Relaxed point defects in SiC (F-43m)

Each is one defect in a periodic cell, named by the atoms that it adds and removes. Nearby atoms may have rearranged, and its site needn't be the most stable one. Unless it was free, the lattice is the bulk crystal's, which may come from another functional.

One C vacancy (C35Si36, charge -2), loosely relaxed in r2SCAN:
71
Lattice="0 -4.3563 8.7125 8.7125 0 4.3563 -4.3563 8.7125 0" pbc="T T T"
C -1.095 3.273 1.091
Si -0.018 1.997 2.136
Si 2.188 0.161 2.154
Si 2.172 4.324 2.172
Si -2.169 4.354 2.177
Si -0.002 6.537 2.178
C 1.086 3.232 3.25
C 1.102 -1.066 3.262
C -1.141 1.067 3.329
C 3.324 1.1 3.329
C -1.086 5.442 3.269
C 3.262 5.444 3.264
C 1.096 7.626 3.269
Si 0.009 4.333 4.33
Si -2.174 6.548 4.346
Si -0.002 0.001 4.355
Si 4.376 0 4.376
Si 2.187 2.177 4.356
Si 6.54 2.191 4.352
Si 4.356 4.367 4.359
Si 2.218 6.562 4.356
C 3.277 -1.094 5.448
C 1.099 1.084 5.445
C -1.087 3.255 5.435
C -3.264 5.45 5.446
C 1.12 5.449 5.419
C 5.442 5.454 5.449
C 3.308 7.672 5.441
C 5.466 1.092 5.459
C 3.274 3.27 5.454
Si -0.009 -2.165 6.533
Si 2.177 -0.021 6.549
Si 6.548 0 6.546
Si 0.004 2.172 6.531
Si 4.363 2.172 6.54
Si -2.171 4.345 6.53
Si 2.19 4.367 6.531
Si 0.013 6.517 6.52
Si 4.37 6.573 6.529
C 1.086 -1.102 7.626
C 5.437 -1.098 7.618
C -1.088 1.095 7.627
C 3.268 1.078 7.624
C -3.269 3.294 7.642
C 1.105 3.26 7.619
C 5.442 3.269 7.63
C -1.034 5.409 7.56
C 3.273 5.461 7.623
Si 0.075 -4.085 8.75
Si 2.111 -2.423 8.708
Si 6.529 -2.174 8.712
Si 0.005 -0.015 8.714
Si 4.322 -0.035 8.719
Si -2.182 2.202 8.718
Si 2.184 2.169 8.717
Si 6.519 2.164 8.728
Si -0.004 4.348 8.702
Si 4.358 4.367 8.716
C 5.432 -3.27 9.791
C 3.226 -1.142 9.794
C 7.615 -1.082 9.797
C 1.096 1.083 9.805
C 5.411 1.087 9.822
C -1.081 3.265 9.806
C 3.265 3.271 9.802
Si 4.345 -2.181 10.893
Si 6.529 0.01 10.893
Si 4.354 2.197 10.92
Si 2.172 4.367 10.885
C 7.576 -3.235 11.929
C 5.437 -1.077 11.979

One C vacancy (C35Si36, charge -1, atomic moments summing to 0.4 μB), loosely relaxed in r2SCAN:
71
Lattice="0 -4.3563 8.7125 8.7125 0 4.3563 -4.3563 8.7125 0" pbc="T T T"
Si -0.052 0.159 0.065
C -1.112 3.275 1.086
Si 2.263 0.148 2.096
Si -0.08 2.043 2.121
Si 2.175 4.331 2.175
Si -2.183 4.359 2.177
Si 0.004 6.53 2.177
C 1.106 -1.028 3.211
C 1.081 3.213 3.23
C -1.145 1.069 3.315
C 3.323 1.105 3.308
C -1.091 5.442 3.261
C 3.26 5.444 3.268
C 1.09 7.621 3.266
Si 0.003 0.007 4.346
Si -0.003 4.329 4.329
Si -2.174 6.56 4.329
Si 4.37 -0.002 4.371
Si 2.184 2.167 4.353
Si 6.523 2.193 4.35
Si 4.355 4.367 4.356
Si 2.187 6.538 4.351
C 3.272 -1.095 5.445
C -1.092 3.257 5.442
C 3.272 3.268 5.444
C 1.103 5.436 5.419
C -3.264 5.461 5.436
C 5.442 5.457 5.444
C 3.254 7.634 5.447
C 1.098 1.073 5.452
C 5.455 1.09 5.455
Si -0.001 -2.177 6.543
Si 0.009 2.172 6.532
Si 4.356 2.173 6.537
Si -2.174 4.362 6.535
Si 2.19 4.363 6.526
Si 0.011 6.518 6.521
Si 4.364 6.567 6.521
Si 2.181 -0.033 6.562
Si 6.524 -0.007 6.551
C 5.433 -1.098 7.626
C -1.081 1.094 7.628
C 3.27 1.077 7.628
C 1.112 3.257 7.615
C 5.437 3.271 7.628
C -1.036 5.414 7.579
C 3.275 5.461 7.617
C 1.099 -1.145 7.674
C -3.277 3.318 7.665
Si 6.536 -2.174 8.712
Si 0.007 -0.018 8.723
Si 4.346 -0.01 8.724
Si -2.178 2.2 8.718
Si 2.188 2.169 8.716
Si 6.516 2.174 8.727
Si 0.019 4.344 8.694
Si 4.357 4.369 8.712
Si 2.239 -2.351 8.782
C 5.44 -3.267 9.793
C 3.274 -1.102 9.811
C 7.629 -1.083 9.801
C 1.097 1.08 9.805
C 5.424 1.099 9.828
C -1.06 3.259 9.792
C 3.267 3.273 9.803
Si 4.37 -2.168 10.899
Si 6.539 0.014 10.894
Si 4.35 2.201 10.921
Si 2.168 4.36 10.882
C 7.573 -3.242 11.941
C 5.447 -1.071 11.979

One Si vacancy (C36Si35, charge -4), relaxed in r2SCAN:
71
Lattice="0 -4.3563 8.7125 8.7125 0 4.3563 -4.3563 8.7125 0" pbc="T T T"
C -1.085 3.267 1.09
C 1.186 1.181 1.184
Si 2.147 0.036 2.145
Si 0.042 2.149 2.141
Si -2.174 4.358 2.163
Si 2.191 4.364 2.19
Si 0.001 6.549 2.18
C 1.094 -1.09 3.264
C -1.08 1.099 3.252
C 3.292 1.081 3.293
C 1.09 3.294 3.281
C -1.09 5.449 3.266
C 3.26 5.458 3.271
C 1.091 7.624 3.271
Si -0.001 0.007 4.33
Si 2.185 2.187 4.346
Si 6.57 2.152 4.317
Si 4.38 0.006 4.364
Si -2.164 2.169 4.353
Si 0.004 4.358 4.361
Si 4.354 4.384 4.352
Si -2.191 6.535 4.356
Si 2.212 6.572 4.396
C 3.27 -1.091 5.447
C 1.096 1.091 5.438
C -1.077 3.273 5.425
C -3.267 5.442 5.445
C 1.065 5.433 5.445
C 5.448 5.447 5.449
C 5.458 1.093 5.452
C 3.27 3.276 5.451
C 3.178 7.527 5.541
Si 2.173 -0.009 6.539
Si 6.576 -0.036 6.501
Si -0.01 2.175 6.53
Si 4.369 2.177 6.529
Si 2.173 4.368 6.541
Si -0.002 6.526 6.546
Si 4.323 6.567 6.502
Si -0.038 -2.21 6.562
Si -2.217 4.318 6.568
C -3.175 3.17 7.533
C 1.099 -1.099 7.62
C 5.425 -1.081 7.632
C -1.064 1.065 7.631
C 3.265 1.094 7.62
C 1.081 3.264 7.626
C 5.451 3.266 7.624
C -1.104 5.443 7.62
C 3.276 5.421 7.647
Si 6.528 -2.178 8.711
Si 0.009 -0.019 8.708
Si 4.363 -0.001 8.717
Si -2.211 2.211 8.678
Si 2.183 2.185 8.723
Si 4.353 4.349 8.733
Si -0.028 4.362 8.71
Si 2.147 -2.215 8.75
C 5.417 -3.277 9.78
C 3.277 -1.061 9.797
C 7.635 -1.068 9.772
C 1.09 1.089 9.804
C 5.443 1.079 9.776
C -1.092 3.263 9.804
C 3.266 3.258 9.811
Si 4.354 -2.168 10.891
Si 6.537 0.004 10.881
Si 4.395 2.21 10.928
Si 2.209 4.394 10.925
C 7.525 -3.167 11.88
C 5.427 -1.059 11.987

One Si vacancy (C36Si35, charge -2, atomic moments summing to 1.1 μB), loosely relaxed in r2SCAN:
71
Lattice="0 -4.3563 8.7125 8.7125 0 4.3563 -4.3563 8.7125 0" pbc="T T T"
C -1.091 3.272 1.089
C 1.206 1.208 1.191
Si 2.164 -0.002 2.171
Si -0.004 2.171 2.163
Si -2.18 4.358 2.175
Si 2.18 4.36 2.189
Si 0.009 6.542 2.189
C 1.087 -1.092 3.266
C -1.089 1.094 3.255
C 3.276 1.087 3.279
C 1.084 3.281 3.276
C -1.09 5.448 3.267
C 3.257 5.444 3.276
C 1.096 7.624 3.274
Si -0.003 0.008 4.337
Si 6.565 2.157 4.335
Si 4.374 0.003 4.36
Si 2.18 2.184 4.352
Si -0.001 4.359 4.361
Si 4.354 4.366 4.356
Si -2.185 6.539 4.354
Si 2.212 6.566 4.399
C 3.269 -1.087 5.444
C 1.089 1.094 5.44
C 5.456 1.088 5.444
C -1.091 3.263 5.433
C 3.267 3.27 5.449
C -3.268 5.45 5.441
C 1.07 5.431 5.443
C 5.441 5.44 5.455
C 3.205 7.535 5.523
Si -0.019 -2.186 6.545
Si 4.364 -2.176 6.537
Si 2.178 0.003 6.53
Si 6.577 -0.037 6.495
Si -0.007 2.178 6.533
Si 4.368 2.175 6.528
Si -2.188 4.368 6.535
Si 2.176 4.366 6.54
Si 4.319 6.557 6.511
C -3.151 3.151 7.509
C 1.094 -1.082 7.613
C 5.429 -1.081 7.633
C -1.083 1.079 7.626
C 3.266 1.095 7.62
C 1.082 3.265 7.625
C 5.446 3.265 7.625
C -1.094 5.448 7.617
C 3.273 5.422 7.649
Si 2.17 -2.178 8.705
Si 6.531 -2.177 8.709
Si 0.004 -0.007 8.713
Si 4.358 -0.001 8.711
Si -2.19 2.178 8.73
Si 2.178 2.183 8.718
Si 6.535 2.171 8.707
Si -0.01 4.361 8.714
Si 4.351 4.351 8.725
C 5.43 -3.272 9.792
C 3.271 -1.071 9.802
C 7.628 -1.067 9.778
C 1.089 1.089 9.804
C 5.441 1.088 9.796
C -1.089 3.263 9.806
C 3.263 3.26 9.811
Si 4.357 -2.174 10.89
Si 6.532 -0.002 10.886
Si 4.34 2.179 10.905
Si 2.205 4.377 10.922
C 7.555 -3.167 11.884
C 5.435 -1.076 11.984

One Si vacancy (C36Si35, charge -3, atomic moments summing to 0.5 μB), loosely relaxed in r2SCAN:
71
Lattice="0 -4.3563 8.7125 8.7125 0 4.3563 -4.3563 8.7125 0" pbc="T T T"
C -1.084 3.268 1.098
C 1.167 1.184 1.17
Si 2.139 0.038 2.139
Si 0.042 2.15 2.152
Si -2.177 4.363 2.171
Si 2.189 4.359 2.191
Si -0.007 6.541 2.176
C 1.093 -1.088 3.261
C -1.082 1.094 3.259
C 3.285 1.082 3.289
C 1.089 3.291 3.283
C -1.089 5.447 3.267
C 3.268 5.451 3.267
C 1.089 7.617 3.27
Si 0.003 0.004 4.333
Si 4.371 0.003 4.361
Si -2.162 2.171 4.355
Si 2.183 2.186 4.35
Si 6.545 2.176 4.368
Si 0.005 4.355 4.364
Si 4.355 4.381 4.358
Si -2.184 6.537 4.351
Si 2.209 6.558 4.391
C 3.271 -1.091 5.447
C 1.095 1.086 5.441
C -1.076 3.272 5.429
C -3.259 5.443 5.446
C 1.067 5.431 5.445
C 5.448 5.449 5.447
C 5.453 1.087 5.456
C 3.272 3.273 5.451
C 3.174 7.536 5.525
Si 0.013 -2.184 6.539
Si 2.181 -0.004 6.538
Si 6.574 -0.035 6.507
Si -0.007 2.176 6.529
Si 4.365 2.178 6.536
Si 2.172 4.365 6.538
Si 0.001 6.524 6.545
Si 4.325 6.571 6.496
Si -2.205 4.322 6.569
C -3.186 3.184 7.528
C 1.105 -1.093 7.626
C 5.428 -1.084 7.633
C -1.068 1.07 7.631
C 3.27 1.09 7.624
C 1.085 3.262 7.628
C 5.45 3.267 7.627
C -1.096 5.447 7.627
C 3.276 5.426 7.64
Si 6.53 -2.179 8.705
Si 0.006 -0.012 8.712
Si 4.368 -0.003 8.719
Si -2.215 2.216 8.679
Si 2.182 2.178 8.719
Si -0.023 4.357 8.711
Si 4.357 4.355 8.726
Si 2.151 -2.211 8.754
C 5.429 -3.271 9.793
C 3.281 -1.063 9.799
C 7.63 -1.079 9.785
C 1.091 1.087 9.804
C 5.447 1.077 9.777
C -1.095 3.267 9.803
C 3.271 3.255 9.806
Si 4.348 -2.171 10.894
Si 6.538 0.009 10.884
Si 4.396 2.203 10.923
Si 2.184 4.345 10.898
C 7.492 -3.133 11.846
C 5.438 -1.073 11.984

One Si vacancy (C36Si35, charge -1, atomic moments summing to 0.5 μB), relaxed in r2SCAN:
71
Lattice="0 -4.3563 8.7125 8.7125 0 4.3563 -4.3563 8.7125 0" pbc="T T T"
C -1.09 3.269 1.094
C 1.183 1.17 1.176
Si 2.174 -0.001 2.165
Si 0.006 2.163 2.164
Si -2.176 4.358 2.182
Si 2.183 4.355 2.18
Si 0.001 6.532 2.178
C 1.098 -1.09 3.27
C -1.089 1.098 3.264
C 3.282 1.087 3.277
C 1.092 3.275 3.273
C -1.085 5.444 3.269
C 3.26 5.447 3.269
C 1.09 7.62 3.265
Si 0.006 0.01 4.341
Si 4.369 0.004 4.359
Si -2.176 2.179 4.36
Si 2.185 2.182 4.353
Si 6.527 2.191 4.37
Si 0.005 4.354 4.357
Si 4.349 4.372 4.361
Si -2.172 6.536 4.356
Si 2.193 6.548 4.358
C 3.274 -1.088 5.444
C 1.097 1.089 5.443
C -1.083 3.266 5.435
C -3.262 5.448 5.444
C 1.087 5.444 5.445
C 5.449 1.094 5.454
C 3.269 3.27 5.452
C 5.449 5.443 5.454
C 3.184 7.534 5.54
Si 0.014 -2.167 6.524
Si 4.361 -2.177 6.537
Si 2.185 0 6.534
Si 6.551 0.003 6.527
Si -0.002 2.175 6.532
Si 4.358 2.181 6.541
Si -2.193 4.351 6.549
Si 2.179 4.362 6.539
Si 4.363 6.547 6.529
C -3.181 3.18 7.546
C 1.099 -1.092 7.618
C 5.439 -1.087 7.628
C -1.079 1.077 7.626
C 3.269 1.088 7.626
C 1.088 3.263 7.623
C 5.445 3.269 7.629
C -1.09 5.445 7.613
C 3.272 5.438 7.636
Si 2.172 -2.196 8.71
Si 6.534 -2.175 8.713
Si 0.004 -0.01 8.71
Si 4.359 -0.002 8.718
Si -2.19 2.188 8.715
Si 2.179 2.174 8.714
Si -0.013 4.353 8.703
Si 4.355 4.355 8.724
C 5.429 -3.271 9.786
C 3.274 -1.081 9.801
C 7.628 -1.072 9.784
C 1.089 1.083 9.8
C 5.444 1.089 9.8
C -1.084 3.26 9.803
C 3.263 3.26 9.805
Si 4.358 -2.174 10.891
Si 6.535 0.003 10.891
Si 4.356 2.189 10.91
Si 2.169 4.345 10.882
C 7.486 -3.128 11.842
C 5.432 -1.071 11.985

One interstitial C atom (C37Si36, charge +2), loosely relaxed in r2SCAN:
73
Lattice="0 -4.3563 8.7125 8.7125 0 4.3563 -4.3563 8.7125 0" pbc="T T T"
C 1.079 0.451 1.099
C 1.096 1.73 1.08
C -1.137 3.322 1.077
Si -2.22 4.395 2.191
Si 0.034 6.496 2.184
Si 2.321 -0.221 2.327
Si -0.145 2.398 2.32
C 1.074 -1.141 3.32
C -1.082 1.104 3.259
C 3.259 1.08 3.257
C 1.099 3.319 3.309
C -1.091 5.446 3.277
C 3.27 5.446 3.267
C 1.09 7.616 3.266
Si 0.001 0.006 4.369
Si 4.374 -0.003 4.367
Si -2.188 2.196 4.371
Si 2.175 2.183 4.361
Si 6.523 2.178 4.361
Si -0.014 4.384 4.398
Si 4.353 4.352 4.353
Si -2.173 6.503 4.402
Si 2.146 6.5 4.353
C 3.273 -1.086 5.448
C 1.081 1.109 5.431
C 5.444 1.096 5.446
C 3.267 3.267 5.439
C 5.428 5.459 5.441
C -1.094 3.276 5.456
C -3.273 5.429 5.463
C 1.084 5.441 5.463
C 3.216 7.576 5.461
Si 0.004 -2.181 6.524
Si 4.378 -2.164 6.531
Si 2.188 0.045 6.494
Si 6.526 0.012 6.526
Si -0.004 2.187 6.536
Si 4.356 2.191 6.532
Si 2.18 4.347 6.541
Si -2.185 4.359 6.541
Si 4.339 6.508 6.549
C 5.458 -1.08 7.623
C 1.081 -1.035 7.571
C -1.091 1.088 7.612
C 3.272 1.098 7.615
C -3.258 3.218 7.584
C 1.083 3.267 7.623
C 5.442 3.273 7.627
C 3.261 5.433 7.632
C -1.091 5.459 7.635
Si 2.328 -1.955 8.563
Si 6.541 -2.177 8.711
Si -0.005 0.026 8.7
Si 4.396 0.036 8.693
Si -2.174 2.15 8.705
Si 2.177 2.18 8.704
Si 0.015 4.359 8.718
Si 4.35 4.351 8.719
C 5.449 -3.265 9.799
C 7.624 -1.091 9.801
C 3.322 -1.04 9.808
C 1.103 1.072 9.794
C 5.463 1.088 9.796
C -1.045 3.215 9.79
C 3.263 3.258 9.799
Si 4.372 -2.182 10.883
Si 2.192 0.02 10.893
Si 6.538 -0.008 10.89
Si 4.348 2.147 10.855
Si 2.167 4.347 10.873
C 7.628 -3.276 11.987
C 5.445 -1.095 11.978
Si 4.206 4.142 12.926

One interstitial C atom (C37Si36, charge +4), loosely relaxed in r2SCAN:
73
Lattice="0 -4.3563 8.7125 8.7125 0 4.3563 -4.3563 8.7125 0" pbc="T T T"
Si 0.001 0.013 0.008
C 1.089 1.084 1.113
C -1.091 3.259 1.127
Si 0.086 2.256 2.14
Si 2.227 0.009 2.177
Si -2.168 4.402 2.182
Si 0.021 6.549 2.188
C 1.138 -1.103 3.239
C 3.284 1.099 3.278
C 1.102 3.265 3.293
C 3.299 5.437 3.265
C -1.07 5.454 3.27
C 1.108 7.635 3.273
C -1.214 0.967 3.496
Si 0.244 -0.002 4.348
Si -2.188 2.414 4.35
Si 4.365 -0.001 4.356
Si 2.224 2.201 4.369
Si 6.542 2.165 4.396
Si 0.025 4.386 4.354
Si 4.359 4.367 4.398
Si -2.145 6.534 4.351
Si 2.178 6.543 4.356
C 3.266 -1.085 5.436
C 1.107 5.442 5.435
C -3.282 5.484 5.439
C 3.276 7.636 5.448
C 1.139 1.116 5.469
C 5.451 1.095 5.469
C -1.073 3.317 5.465
C 3.28 3.282 5.464
C 5.455 5.465 5.451
Si 6.458 -0.079 6.479
Si 2.215 0.006 6.544
Si 4.358 2.193 6.541
Si 2.175 4.356 6.532
Si -0.035 6.498 6.493
Si 4.365 6.542 6.531
Si 0.067 -2.201 6.603
Si 0.014 2.192 6.551
Si -2.178 4.39 6.557
C 1.091 -1.059 7.628
C 5.39 -1.143 7.571
C 3.288 1.102 7.638
C -3.246 3.273 7.626
C 1.1 3.273 7.632
C 5.425 3.327 7.608
C -1.099 5.445 7.636
C 3.269 5.468 7.625
C -1.067 1.109 7.681
Si 6.453 -2.237 8.633
Si 4.301 -0.076 8.641
Si 2.19 -2.175 8.718
Si 2.184 2.178 8.719
Si 0.003 4.353 8.71
Si 4.341 4.396 8.717
Si 0.032 0.018 8.757
Si -2.164 2.207 8.752
C 6.882 0.333 9.062
C 7.506 -0.872 9.686
C 5.669 0.964 9.683
C 5.461 -3.26 9.808
C 3.28 -1.087 9.812
C 1.11 1.098 9.822
C -1.066 3.282 9.811
C 3.296 3.262 9.795
Si 4.365 -2.185 10.903
Si 2.194 0.012 10.89
Si 2.184 4.361 10.898
Si 4.314 2.253 10.965
Si 6.529 -0.005 11.136
C 7.623 -3.237 11.972
C 5.431 -1.112 12.038

One interstitial C atom (C37Si36, charge -2), loosely relaxed in r2SCAN:
73
Lattice="0 -4.3563 8.7125 8.7125 0 4.3563 -4.3563 8.7125 0" pbc="T T T"
C -1.11 3.338 1.096
C 1.612 1.209 1.602
Si 0.056 2.179 2.122
Si -2.182 4.385 2.18
Si 0.019 6.483 2.184
Si 2.361 -0.126 2.359
C 1.108 -1.151 3.318
C -1.046 1.092 3.253
C 1.085 3.329 3.28
C -1.092 5.442 3.292
C 3.269 5.438 3.263
C 1.09 7.59 3.271
C 3.399 1.064 3.389
Si 0.027 0.009 4.344
Si -2.148 2.181 4.339
Si 2.188 2.179 4.32
Si 4.431 -0.012 4.424
Si 6.56 2.182 4.355
Si 0.003 4.368 4.372
Si 4.359 4.361 4.35
Si -2.172 6.501 4.403
Si 2.164 6.491 4.365
C 1.101 1.109 5.42
C -1.094 3.276 5.449
C 3.271 3.274 5.443
C 3.237 7.574 5.44
C 3.281 -1.097 5.47
C 5.501 1.093 5.484
C -3.277 5.427 5.474
C 1.07 5.441 5.475
C 5.429 5.452 5.452
Si 2.181 0.029 6.518
Si 6.577 0.009 6.542
Si -0.003 2.178 6.52
Si 4.375 2.187 6.529
Si 2.175 4.355 6.54
Si 4.362 6.533 6.535
Si -0.007 -2.18 6.556
Si 4.342 -2.187 6.573
Si -2.205 4.349 6.557
C 5.453 -1.08 7.622
C 1.097 -1.027 7.592
C -1.099 1.102 7.611
C 3.28 1.105 7.602
C -3.292 3.211 7.594
C 1.077 3.264 7.621
C 5.452 3.28 7.626
C -1.132 5.434 7.642
C 3.265 5.444 7.631
Si 6.526 -2.176 8.715
Si -0.005 0.019 8.701
Si 4.367 0.022 8.701
Si -2.196 2.168 8.719
Si 2.173 2.166 8.697
Si -0.047 4.349 8.712
Si 4.353 4.356 8.721
Si 2.126 -2.182 8.762
C 0.569 -3.116 9.297
C 5.393 -3.274 9.76
C 7.629 -1.084 9.792
C 3.288 -1.033 9.782
C 1.105 1.08 9.793
C 5.465 1.094 9.771
C -1.058 3.195 9.816
C 3.251 3.252 9.784
Si 2.106 4.344 10.831
Si 4.33 -2.185 10.886
Si 2.187 0.005 10.884
Si 6.536 0.006 10.88
Si 4.353 2.144 10.861
C 7.494 -3.284 11.856
C 5.445 -1.082 11.972
Si 4.176 4.254 12.895

One interstitial C atom (C37Si36, charge +1, atomic moments summing to 0.6 μB), loosely relaxed in r2SCAN:
73
Lattice="0 -4.3563 8.7125 8.7125 0 4.3563 -4.3563 8.7125 0" pbc="T T T"
C 1.085 0.429 1.101
C 1.089 1.752 1.077
C -1.126 3.323 1.085
Si -2.206 4.392 2.191
Si 0.027 6.502 2.185
Si 2.256 -0.216 2.33
Si -0.079 2.396 2.315
C -1.064 1.11 3.256
C 3.245 1.077 3.259
C 1.103 3.356 3.338
C -1.089 5.448 3.286
C 3.273 5.446 3.264
C 1.092 7.617 3.267
C 1.071 -1.174 3.358
Si 0.003 0.002 4.37
Si 4.368 0 4.364
Si -2.177 2.191 4.364
Si 2.172 2.199 4.358
Si 6.539 2.177 4.365
Si -0.004 4.393 4.406
Si 4.356 4.355 4.356
Si -2.177 6.494 4.414
Si 2.155 6.507 4.359
C 3.273 -1.084 5.449
C 1.083 1.121 5.421
C 5.45 1.095 5.445
C 3.269 3.272 5.445
C 5.431 5.459 5.447
C -1.091 3.277 5.452
C -3.272 5.417 5.472
C 1.082 5.455 5.474
C 3.23 7.578 5.454
Si 0.006 -2.176 6.523
Si 4.37 -2.161 6.539
Si 6.544 0.013 6.523
Si 2.184 0.056 6.483
Si -0.006 2.187 6.531
Si 4.362 2.193 6.531
Si -2.188 4.344 6.541
Si 2.173 4.351 6.545
Si 4.341 6.509 6.556
C 1.08 -1.004 7.532
C 5.459 -1.079 7.62
C -1.094 1.086 7.609
C 3.274 1.102 7.608
C -3.257 3.182 7.552
C 1.074 3.269 7.626
C 5.448 3.273 7.627
C 3.258 5.43 7.636
C -1.109 5.462 7.635
Si 2.261 -1.962 8.562
Si 6.533 -2.178 8.713
Si -0.003 0.024 8.692
Si 4.389 0.027 8.689
Si -2.178 2.151 8.701
Si 2.174 2.179 8.702
Si 4.351 4.347 8.721
Si -0.008 4.36 8.725
C 5.442 -3.27 9.802
C 7.617 -1.094 9.8
C 3.309 -1.043 9.794
C 1.1 1.075 9.793
C 5.462 1.078 9.78
C -1.059 3.214 9.802
C 3.262 3.253 9.797
Si 4.356 2.136 10.845
Si 4.353 -2.185 10.879
Si 2.191 0.019 10.894
Si 6.532 -0.011 10.885
Si 2.174 4.348 10.879
C 7.644 -3.282 11.989
C 5.443 -1.1 11.979
Si 4.274 4.144 12.93

One interstitial C atom (C37Si36, charge +3, atomic moments summing to 0.6 μB), relaxed in r2SCAN:
73
Lattice="0 -4.3563 8.7125 8.7125 0 4.3563 -4.3563 8.7125 0" pbc="T T T"
Si 0 0.015 0.004
C 1.076 1.087 1.12
C -1.089 3.251 1.131
Si 2.216 0.01 2.175
Si 0.05 2.222 2.194
Si -2.167 4.393 2.18
Si 0.019 6.549 2.187
C 1.127 -1.102 3.243
C 3.28 1.097 3.273
C 1.104 3.27 3.293
C 3.307 5.437 3.256
C -1.073 5.453 3.27
C 1.108 7.632 3.271
C -1.202 0.98 3.428
Si 2.188 6.542 4.35
Si 0.219 0.001 4.352
Si 4.363 -0.001 4.354
Si 2.22 2.198 4.366
Si 6.54 2.164 4.392
Si -2.185 2.393 4.354
Si 0.025 4.386 4.358
Si 4.36 4.365 4.391
Si -2.149 6.536 4.353
C 3.267 -1.085 5.439
C 1.108 5.446 5.435
C -3.286 5.49 5.439
C 3.273 7.634 5.441
C 1.132 1.113 5.466
C 5.445 1.09 5.459
C -1.078 3.316 5.466
C 3.281 3.277 5.461
C 5.453 5.461 5.451
Si 6.475 -0.059 6.494
Si 2.211 0.007 6.547
Si 0.009 2.188 6.549
Si 4.358 2.184 6.539
Si 2.178 4.357 6.532
Si -0.022 6.51 6.505
Si 4.357 6.541 6.528
Si 0.041 -2.158 6.578
Si -2.182 4.397 6.557
C 1.094 -1.061 7.635
C 5.404 -1.13 7.584
C 3.282 1.098 7.634
C -3.246 3.279 7.629
C 1.098 3.271 7.629
C 5.428 3.317 7.611
C -1.097 5.45 7.637
C 3.266 5.46 7.618
C -1.07 1.104 7.678
Si 2.183 -2.175 8.725
Si 6.475 -2.22 8.653
Si 4.319 -0.058 8.658
Si -2.167 2.205 8.75
Si 2.185 2.178 8.718
Si 0.004 4.354 8.712
Si 4.341 4.394 8.715
Si 0.029 0.009 8.76
C 6.959 0.415 9.135
C 7.514 -0.929 9.692
C 5.61 0.975 9.692
C 5.458 -3.269 9.802
C 3.277 -1.092 9.81
C 1.108 1.096 9.822
C -1.071 3.279 9.81
C 3.303 3.257 9.797
Si 4.364 -2.188 10.894
Si 2.196 0.006 10.89
Si 4.361 2.226 10.937
Si 2.188 4.357 10.894
Si 6.533 -0.003 11.111
C 7.623 -3.233 11.966
C 5.434 -1.11 12.027

One interstitial C atom (C37Si36, charge -1, atomic moments summing to 0.6 μB), loosely relaxed in r2SCAN:
73
Lattice="0 -4.3563 8.7125 8.7125 0 4.3563 -4.3563 8.7125 0" pbc="T T T"
C 0.606 1.256 0.617
C -1.111 3.322 1.088
C 1.608 1.192 1.571
Si -0.011 2.186 2.166
Si -2.188 4.38 2.18
Si 0.02 6.486 2.186
Si 2.38 -0.11 2.385
C 1.113 -1.137 3.312
C -1.062 1.08 3.264
C 1.091 3.295 3.267
C -1.089 5.434 3.285
C 3.266 5.436 3.262
C 1.092 7.595 3.27
C 3.402 1.075 3.394
Si -2.163 2.179 4.348
Si 2.195 2.176 4.343
Si 6.54 2.183 4.348
Si 0.025 0.005 4.352
Si 4.433 -0.013 4.425
Si 0.002 4.356 4.366
Si 4.357 4.362 4.352
Si -2.169 6.498 4.398
Si 2.166 6.494 4.359
C 1.099 1.104 5.427
C -1.095 3.269 5.448
C 3.273 3.275 5.448
C 3.246 7.589 5.436
C 3.282 -1.099 5.465
C 5.496 1.093 5.484
C -3.278 5.428 5.468
C 1.075 5.432 5.462
C 5.431 5.451 5.451
Si -0.013 -2.178 6.539
Si 2.183 0.024 6.517
Si 6.566 0.002 6.541
Si -0.002 2.179 6.525
Si 4.371 2.186 6.533
Si -2.204 4.346 6.548
Si 2.178 4.355 6.541
Si 4.366 6.538 6.534
Si -0.005 6.521 6.556
C 5.451 -1.088 7.62
C 1.092 -1.038 7.591
C -1.1 1.105 7.616
C 3.277 1.098 7.607
C -3.296 3.231 7.605
C 1.078 3.265 7.622
C 5.45 3.276 7.627
C -1.117 5.425 7.626
C 3.266 5.449 7.627
Si 2.169 -2.172 8.7
Si 6.528 -2.176 8.713
Si -0.005 0.02 8.7
Si 4.365 0.015 8.701
Si -2.197 2.175 8.725
Si 2.173 2.168 8.698
Si -0.036 4.349 8.713
Si 4.351 4.357 8.718
C 5.4 -3.272 9.763
C 3.278 -1.054 9.786
C 7.626 -1.08 9.792
C 1.102 1.079 9.793
C 5.456 1.089 9.777
C -1.064 3.214 9.823
C 3.251 3.255 9.786
Si 2.11 4.346 10.832
Si 4.346 -2.185 10.891
Si 2.185 0.003 10.88
Si 6.536 0.009 10.884
Si 4.349 2.149 10.866
C 7.499 -3.273 11.863
C 5.444 -1.077 11.973
Si 4.171 4.283 12.895
